Relaxed surfaces of BGe17Co18 (Cm)

Miller indices refer to the conventional cell with roughly a = 17.1 Å, b = 7.5 Å, c = 8.6 Å, beta = 120.0°. A slab's termination, or an adsorbate's site, needn't be the most stable one. Unless it was free, the lattice is the bulk crystal's, which may come from another functional.

A (010) slab (3 B, 54 Co and 51 Ge atoms), relaxed in RPBE with the first 48 atoms held:
108
Lattice="8.7243 0 0 0.0011 15.1104 0 0 0 23.7419" pbc="T T F"
Ge 5.86 0.017 5.615
Ge 1.465 2.496 5.654
Ge 4.31 2.513 5.676
Ge 0.044 5.031 5.671
Ge 5.735 5.178 5.737
Ge 5.719 9.949 5.736
Ge 0.068 10.076 5.668
Ge 1.451 12.579 5.651
Ge 4.332 12.598 5.678
Ge 1.598 7.551 5.758
Ge 4.355 7.556 5.797
B 8.713 0.008 6.329
Ge 2.962 0.002 7.589
Co 7.279 0.201 7.575
Co 0.9 1.145 7.57
Ge 7.233 2.564 7.569
Co 5.191 3.735 7.628
Co 7.271 5.232 7.626
Co 7.268 10.188 7.605
Ge 7.248 12.539 7.554
Co 0.549 13.753 7.553
Co 5.253 13.776 7.642
Co 4.967 1.193 7.65
Co 2.901 2.682 7.702
Co 0.57 3.668 7.662
Ge 2.922 5.03 7.701
Co 0.903 6.193 7.662
Ge 7.281 7.57 7.665
Co 0.621 8.732 7.662
Ge 2.903 10.069 7.697
Co 0.877 11.249 7.693
Co 4.927 11.239 7.652
Co 2.898 12.772 7.68
Co 4.91 6.278 7.903
Co 2.983 7.728 7.895
Co 5.206 8.668 7.894
Ge 1.387 2.422 9.584
Ge 4.391 2.518 9.584
Ge 5.847 5.014 9.584
Ge 8.712 5.031 9.584
Ge 1.439 7.543 9.584
B 4.366 7.557 9.584
Ge 5.83 10.099 9.584
Ge 8.701 10.073 9.584
Ge 4.379 12.597 9.584
Ge 1.394 12.696 9.584
Ge 5.919 15.107 9.584
Ge 8.72 15.109 9.584
Co 4.934 6.269 11.326
Co 2.962 7.701 11.34
Co 5.187 8.695 11.336
Ge 2.922 5.037 11.442
Ge 2.899 10.061 11.444
Co 4.979 1.183 11.486
Co 2.901 2.659 11.459
Co 0.572 3.691 11.481
Co 5.213 3.718 11.526
Co 7.268 5.218 11.525
Co 0.876 6.211 11.513
Ge 7.264 7.571 11.478
Co 0.614 8.74 11.513
Co 7.263 10.201 11.533
Co 4.94 11.241 11.514
Co 0.848 11.271 11.468
Co 2.912 12.769 11.468
Co 5.254 13.759 11.485
Ge 2.899 0.017 11.55
Ge 7.263 2.501 11.586
Ge 7.295 12.588 11.586
Co 7.322 0.133 11.653
Co 0.818 1.15 11.654
Co 0.59 13.83 11.659
B 8.715 0.002 13.396
Ge 4.357 2.525 13.442
Ge 1.505 2.602 13.406
Ge 5.798 5.07 13.418
Ge 1.482 7.546 13.42
Ge 4.361 7.553 13.367
Ge 5.784 10.048 13.419
Ge 1.517 12.51 13.406
Ge 4.363 12.585 13.444
Ge 5.735 15.104 13.411
Ge 0.001 5.043 13.454
Ge 0.008 10.067 13.451
Co 7.363 0.026 15.016
Co 0.694 1.172 14.998
Co 0.653 13.914 14.995
Co 5.096 1.244 15.296
Co 2.895 2.511 15.307
Co 0.732 3.75 15.303
Co 5.081 3.788 15.299
Co 7.255 5.044 15.299
Co 0.742 6.289 15.316
Co 5.084 6.312 15.268
Co 2.924 7.558 15.266
Co 0.733 8.806 15.307
Co 5.091 8.793 15.267
Co 7.255 10.083 15.29
Co 0.749 11.346 15.301
Co 5.069 11.32 15.306
Co 2.895 12.616 15.308
Co 5.114 13.862 15.297
Ge 7.27 2.519 15.499
Ge 7.271 12.595 15.497
Ge 2.878 15.109 15.508
Ge 2.919 5.048 15.601
Ge 7.278 7.559 15.583
Ge 2.916 10.057 15.601

A (010) slab with Cl added as an adsorbate (3 B, 1 Cl, 54 Co and 51 Ge atoms), relaxed in RPBE with the first 60 atoms held:
109
Lattice="8.7243 0 0 0.0011 15.1104 0 0 0 23.7419" pbc="T T F"
Ge 2.919 5.047 5.645
Ge 2.916 10.056 5.645
Ge 7.271 2.52 5.746
Ge 7.279 7.559 5.664
Ge 7.271 12.594 5.748
Ge 2.88 15.108 5.736
Co 5.097 1.244 5.948
Co 2.896 2.51 5.938
Co 0.733 3.75 5.944
Co 5.082 3.788 5.947
Co 7.258 5.044 5.948
Co 0.742 6.288 5.934
Co 0.733 8.806 5.942
Co 0.749 11.344 5.944
Co 5.069 11.32 5.94
Co 2.896 12.616 5.937
Co 5.116 13.862 5.948
Co 5.085 6.312 5.974
Co 2.923 7.557 5.977
Co 5.092 8.793 5.975
Co 7.257 10.082 5.957
Co 7.364 0.029 6.224
Co 0.697 1.169 6.24
Co 0.651 13.912 6.246
B 8.716 0.003 7.845
Ge 4.357 2.524 7.803
Ge 1.502 2.594 7.837
Ge 0.004 5.044 7.797
Ge 5.798 5.072 7.826
Ge 1.486 7.544 7.828
Ge 5.782 10.047 7.826
Ge 0.01 10.066 7.798
Ge 1.514 12.515 7.837
Ge 4.362 12.585 7.802
Ge 5.743 15.105 7.832
Ge 4.362 7.553 7.875
Co 7.327 0.16 9.594
Co 0.838 1.131 9.592
Co 0.562 13.82 9.584
Ge 2.909 0.018 9.712
Ge 7.256 2.51 9.672
Co 5.22 3.717 9.717
Co 7.267 5.23 9.722
Co 0.899 6.202 9.741
Co 0.611 8.732 9.737
Co 7.26 10.215 9.709
Co 4.926 11.232 9.736
Ge 7.287 12.582 9.669
Co 4.973 1.177 9.755
Co 2.897 2.66 9.783
Co 0.563 3.676 9.757
Ge 2.925 5.026 9.823
Ge 7.272 7.573 9.78
Ge 2.894 10.066 9.82
Co 0.858 11.272 9.775
Co 2.905 12.786 9.771
Co 5.262 13.758 9.751
Co 4.924 6.265 9.909
Co 2.966 7.715 9.898
Co 5.201 8.686 9.9
Ge 1.371 2.411 11.649
Ge 1.352 7.535 11.639
B 4.369 7.558 11.551
Ge 1.385 12.708 11.648
Ge 4.405 2.516 11.658
Ge 5.905 4.949 11.66
Ge 8.709 5.024 11.673
Ge 8.687 10.075 11.669
Ge 5.878 10.176 11.66
Ge 4.384 12.608 11.664
Ge 5.912 15.102 11.672
Ge 8.702 15.108 11.684
Co 2.993 7.729 13.241
Co 4.914 6.277 13.257
Co 5.215 8.664 13.267
Co 2.897 2.681 13.489
Ge 2.93 5.028 13.483
Ge 2.904 10.068 13.487
Co 0.878 11.254 13.509
Co 2.901 12.774 13.527
Co 4.938 1.177 13.567
Co 0.562 3.677 13.558
Co 5.209 3.72 13.626
Co 0.915 6.196 13.574
Ge 7.286 7.573 13.569
Co 0.632 8.739 13.577
Co 4.924 11.238 13.598
Co 5.237 13.76 13.597
Ge 2.903 0.01 13.666
Ge 7.247 2.514 13.724
Co 7.28 5.233 13.656
Co 7.272 10.202 13.678
Ge 7.272 12.572 13.743
Co 7.27 0.155 13.787
Co 0.848 1.166 13.762
Co 0.575 13.778 13.772
B 0.003 0.002 15.183
Ge 1.647 7.555 15.442
Ge 4.338 7.559 15.364
Ge 1.539 2.618 15.538
Ge 5.697 5.23 15.472
Ge 5.675 9.907 15.477
Ge 1.514 12.467 15.541
Ge 5.686 0.014 15.603
Ge 4.296 2.533 15.551
Ge 0.091 5.054 15.576
Ge 0.098 10.061 15.578
Ge 4.298 12.576 15.562
Cl 0.018 0.004 16.995

A (010) slab (3 B, 54 Co and 51 Ge atoms), relaxed in RPBE with the first 60 atoms held:
108
Lattice="8.7243 0 0 0.0011 15.1104 0 0 0 23.7419" pbc="T T F"
Ge 2.919 5.047 5.645
Ge 2.916 10.056 5.645
Ge 7.271 2.52 5.746
Ge 7.279 7.559 5.664
Ge 7.271 12.594 5.748
Ge 2.88 15.108 5.736
Co 5.097 1.244 5.948
Co 2.896 2.51 5.938
Co 0.733 3.75 5.944
Co 5.082 3.788 5.947
Co 7.258 5.044 5.948
Co 0.742 6.288 5.934
Co 0.733 8.806 5.942
Co 0.749 11.344 5.944
Co 5.069 11.32 5.94
Co 2.896 12.616 5.937
Co 5.116 13.862 5.948
Co 5.085 6.312 5.974
Co 2.923 7.557 5.977
Co 5.092 8.793 5.975
Co 7.257 10.082 5.957
Co 7.364 0.029 6.224
Co 0.697 1.169 6.24
Co 0.651 13.912 6.246
B 8.716 0.003 7.845
Ge 4.357 2.524 7.803
Ge 1.502 2.594 7.837
Ge 0.004 5.044 7.797
Ge 5.798 5.072 7.826
Ge 1.486 7.544 7.828
Ge 5.782 10.047 7.826
Ge 0.01 10.066 7.798
Ge 1.514 12.515 7.837
Ge 4.362 12.585 7.802
Ge 5.743 15.105 7.832
Ge 4.362 7.553 7.875
Co 7.327 0.16 9.594
Co 0.838 1.131 9.592
Co 0.562 13.82 9.584
Ge 2.909 0.018 9.712
Ge 7.256 2.51 9.672
Co 5.22 3.717 9.717
Co 7.267 5.23 9.722
Co 0.899 6.202 9.741
Co 0.611 8.732 9.737
Co 7.26 10.215 9.709
Co 4.926 11.232 9.736
Ge 7.287 12.582 9.669
Co 4.973 1.177 9.755
Co 2.897 2.66 9.783
Co 0.563 3.676 9.757
Ge 2.925 5.026 9.823
Ge 7.272 7.573 9.78
Ge 2.894 10.066 9.82
Co 0.858 11.272 9.775
Co 2.905 12.786 9.771
Co 5.262 13.758 9.751
Co 4.924 6.265 9.909
Co 2.966 7.715 9.898
Co 5.201 8.686 9.9
Ge 1.403 2.444 11.642
Ge 1.354 7.532 11.648
B 4.366 7.558 11.559
Ge 1.407 12.672 11.645
Ge 8.716 15.105 11.627
Ge 5.879 -0.001 11.654
Ge 4.391 2.509 11.679
Ge 5.896 4.951 11.657
Ge 8.713 5.018 11.683
Ge 8.699 10.078 11.68
Ge 5.871 10.174 11.658
Ge 4.38 12.614 11.683
Co 4.907 6.28 13.258
Co 2.986 7.729 13.257
Co 5.207 8.666 13.267
Co 2.897 2.679 13.547
Ge 2.926 5.028 13.526
Ge 2.903 10.066 13.527
Co 7.28 0.202 13.638
Co 0.904 1.141 13.637
Co 4.97 1.192 13.61
Co 0.571 3.659 13.589
Co 5.186 3.737 13.629
Co 7.272 5.233 13.642
Co 0.91 6.188 13.594
Ge 7.278 7.571 13.574
Co 0.626 8.732 13.592
Co 4.921 11.24 13.606
Co 0.881 11.252 13.557
Co 2.893 12.774 13.569
Co 5.254 13.781 13.621
Ge 2.962 0.002 13.654
Ge 7.233 2.56 13.679
Co 7.268 10.185 13.661
Ge 7.248 12.542 13.699
Co 0.544 13.752 13.667
B 8.713 0.015 14.892
Ge 4.349 7.559 15.372
Ge 5.704 5.222 15.479
Ge 1.646 7.552 15.457
Ge 5.688 9.91 15.481
Ge 5.898 0.023 15.635
Ge 1.449 2.461 15.59
Ge 4.297 2.508 15.574
Ge 0.06 5.019 15.58
Ge 0.086 10.084 15.585
Ge 1.438 12.603 15.593
Ge 4.319 12.607 15.571

A (010) slab with OH added as an adsorbate (3 B, 54 Co, 51 Ge, 1 H and 1 O atoms), relaxed in RPBE with the first 60 atoms held:
110
Lattice="8.7243 0 0 0.0011 15.1104 0 0 0 23.7419" pbc="T T F"
Ge 2.919 5.047 5.645
Ge 2.916 10.056 5.645
Ge 7.271 2.52 5.746
Ge 7.279 7.559 5.664
Ge 7.271 12.594 5.748
Ge 2.88 15.108 5.736
Co 5.097 1.244 5.948
Co 2.896 2.51 5.938
Co 0.733 3.75 5.944
Co 5.082 3.788 5.947
Co 7.258 5.044 5.948
Co 0.742 6.288 5.934
Co 0.733 8.806 5.942
Co 0.749 11.344 5.944
Co 5.069 11.32 5.94
Co 2.896 12.616 5.937
Co 5.116 13.862 5.948
Co 5.085 6.312 5.974
Co 2.923 7.557 5.977
Co 5.092 8.793 5.975
Co 7.257 10.082 5.957
Co 7.364 0.029 6.224
Co 0.697 1.169 6.24
Co 0.651 13.912 6.246
B 8.716 0.003 7.845
Ge 4.357 2.524 7.803
Ge 1.502 2.594 7.837
Ge 0.004 5.044 7.797
Ge 5.798 5.072 7.826
Ge 1.486 7.544 7.828
Ge 5.782 10.047 7.826
Ge 0.01 10.066 7.798
Ge 1.514 12.515 7.837
Ge 4.362 12.585 7.802
Ge 5.743 15.105 7.832
Ge 4.362 7.553 7.875
Co 7.327 0.16 9.594
Co 0.838 1.131 9.592
Co 0.562 13.82 9.584
Ge 2.909 0.018 9.712
Ge 7.256 2.51 9.672
Co 5.22 3.717 9.717
Co 7.267 5.23 9.722
Co 0.899 6.202 9.741
Co 0.611 8.732 9.737
Co 7.26 10.215 9.709
Co 4.926 11.232 9.736
Ge 7.287 12.582 9.669
Co 4.973 1.177 9.755
Co 2.897 2.66 9.783
Co 0.563 3.676 9.757
Ge 2.925 5.026 9.823
Ge 7.272 7.573 9.78
Ge 2.894 10.066 9.82
Co 0.858 11.272 9.775
Co 2.905 12.786 9.771
Co 5.262 13.758 9.751
Co 4.924 6.265 9.909
Co 2.966 7.715 9.898
Co 5.201 8.686 9.9
Ge 1.352 7.537 11.638
B 4.37 7.557 11.551
Ge 1.389 12.704 11.649
Ge 1.374 2.417 11.651
Ge 4.404 2.516 11.658
Ge 5.908 4.947 11.66
Ge 8.709 5.025 11.674
Ge 8.69 10.079 11.673
Ge 5.882 10.175 11.659
Ge 4.384 12.607 11.665
Ge 5.905 15.101 11.67
Ge 8.7 15.105 11.676
Co 2.995 7.727 13.237
Co 4.914 6.273 13.257
Co 5.219 8.66 13.264
Co 2.896 2.685 13.492
Ge 2.927 5.031 13.482
Ge 2.908 10.066 13.486
Co 0.883 11.257 13.518
Co 2.905 12.763 13.531
Co 4.925 1.169 13.564
Co 0.572 3.686 13.562
Co 5.216 3.714 13.623
Co 0.912 6.203 13.573
Ge 7.291 7.573 13.567
Co 0.638 8.74 13.574
Co 4.93 11.233 13.594
Co 5.245 13.753 13.593
Ge 2.892 0.003 13.666
Co 0.841 1.172 13.742
Ge 7.257 2.519 13.721
Co 7.282 5.233 13.656
Co 7.275 10.197 13.679
Ge 7.282 12.571 13.741
Co 7.268 0.165 13.76
Co 0.584 13.787 13.767
B 8.678 15.076 15.206
Ge 1.647 7.556 15.442
Ge 4.339 7.558 15.36
Ge 4.295 2.532 15.546
Ge 1.537 2.609 15.54
Ge 5.699 5.227 15.469
Ge 5.678 9.905 15.475
Ge 5.689 0.016 15.591
Ge 0.095 5.055 15.576
Ge 0.108 10.062 15.573
Ge 1.512 12.47 15.551
Ge 4.303 12.574 15.555
O 8.623 0.041 16.582
H 0.537 14.575 17.038

A (010) slab (3 B, 54 Co and 51 Ge atoms), relaxed in RPBE with the first 60 atoms held:
108
Lattice="8.7243 0 0 0.0011 15.1104 0 0 0 23.7419" pbc="T T F"
Ge 2.919 5.047 5.645
Ge 2.916 10.056 5.645
Ge 7.271 2.52 5.746
Ge 7.279 7.559 5.664
Ge 7.271 12.594 5.748
Ge 2.88 15.108 5.736
Co 5.097 1.244 5.948
Co 2.896 2.51 5.938
Co 0.733 3.75 5.944
Co 5.082 3.788 5.947
Co 7.258 5.044 5.948
Co 0.742 6.288 5.934
Co 0.733 8.806 5.942
Co 0.749 11.344 5.944
Co 5.069 11.32 5.94
Co 2.896 12.616 5.937
Co 5.116 13.862 5.948
Co 5.085 6.312 5.974
Co 2.923 7.557 5.977
Co 5.092 8.793 5.975
Co 7.257 10.082 5.957
Co 7.364 0.029 6.224
Co 0.697 1.169 6.24
Co 0.651 13.912 6.246
B 8.716 0.003 7.845
Ge 4.357 2.524 7.803
Ge 1.502 2.594 7.837
Ge 0.004 5.044 7.797
Ge 5.798 5.072 7.826
Ge 1.486 7.544 7.828
Ge 5.782 10.047 7.826
Ge 0.01 10.066 7.798
Ge 1.514 12.515 7.837
Ge 4.362 12.585 7.802
Ge 5.743 15.105 7.832
Ge 4.362 7.553 7.875
Co 7.327 0.16 9.594
Co 0.838 1.131 9.592
Co 0.562 13.82 9.584
Ge 2.909 0.018 9.712
Ge 7.256 2.51 9.672
Co 5.22 3.717 9.717
Co 7.267 5.23 9.722
Co 0.899 6.202 9.741
Co 0.611 8.732 9.737
Co 7.26 10.215 9.709
Co 4.926 11.232 9.736
Ge 7.287 12.582 9.669
Co 4.973 1.177 9.755
Co 2.897 2.66 9.783
Co 0.563 3.676 9.757
Ge 2.925 5.026 9.823
Ge 7.272 7.573 9.78
Ge 2.894 10.066 9.82
Co 0.858 11.272 9.775
Co 2.905 12.786 9.771
Co 5.262 13.758 9.751
Co 4.924 6.265 9.909
Co 2.966 7.715 9.898
Co 5.201 8.686 9.9
Ge 1.355 7.536 11.644
B 4.367 7.558 11.558
Ge 0.031 15.107 11.609
Ge 5.816 15.099 11.638
Ge 1.408 2.423 11.661
Ge 4.394 2.478 11.699
Ge 5.898 4.958 11.652
Ge 8.717 5.021 11.681
Ge 8.696 10.084 11.679
Ge 5.879 10.177 11.655
Ge 4.382 12.635 11.699
Ge 1.41 12.696 11.659
Co 4.911 6.287 13.255
Co 2.989 7.735 13.253
Co 5.209 8.672 13.264
Co 7.283 0.259 13.438
Ge 2.929 5.031 13.514
Ge 2.902 10.075 13.509
Co 0.88 11.265 13.544
Ge 7.237 2.593 13.613
Co 2.9 2.675 13.555
Co 0.589 3.675 13.583
Co 5.179 3.751 13.603
Co 7.276 5.233 13.649
Co 0.912 6.199 13.587
Ge 7.281 7.576 13.569
Co 0.632 8.741 13.583
Co 4.923 11.24 13.585
Co 2.897 12.791 13.589
Co 0.87 1.151 13.742
Co 5.001 1.198 13.708
Co 7.269 10.187 13.672
Ge 7.261 12.547 13.744
Co 0.547 13.781 13.726
Co 5.271 13.791 13.679
Ge 2.955 0.026 13.754
B 8.472 15.108 14.918
Ge 4.347 7.559 15.369
Ge 5.692 5.215 15.475
Ge 1.647 7.559 15.453
Ge 5.675 9.911 15.475
Ge 1.47 2.519 15.604
Ge 4.321 2.561 15.594
Ge 0.08 5.029 15.573
Ge 0.096 10.079 15.577
Ge 1.432 12.562 15.602
Ge 4.338 12.558 15.581
Ge 6.226 15.079 15.616
